Relaxed crystal structures

ScAlN2 (Pmc21), relaxed in r2SCAN+rVV10:
{"group": "Pmc2_1", "cell": {"a": 3.325, "b": 5.918, "c": 4.902}, "sites": [["Sc", "2a", 0, 0.1752, 0], ["Al", "2b", 0.5, 0.3403, 0.48], ["N", "2a", 0, 0.183, 0.5595], ["N", "2b", 0.5, 0.3594, 0.0963]]}

Ti3Al2O (P4132), relaxed in r2SCAN+rVV10:
{"group": "P4_132", "cell": {"a": 6.871}, "sites": [["Ti", "12d", 0.125, 0.2072, 0.4572], ["Al", "8c", 0.0717, 0.0717, 0.0717], ["O", "4a", 0.375, 0.375, 0.375]]}
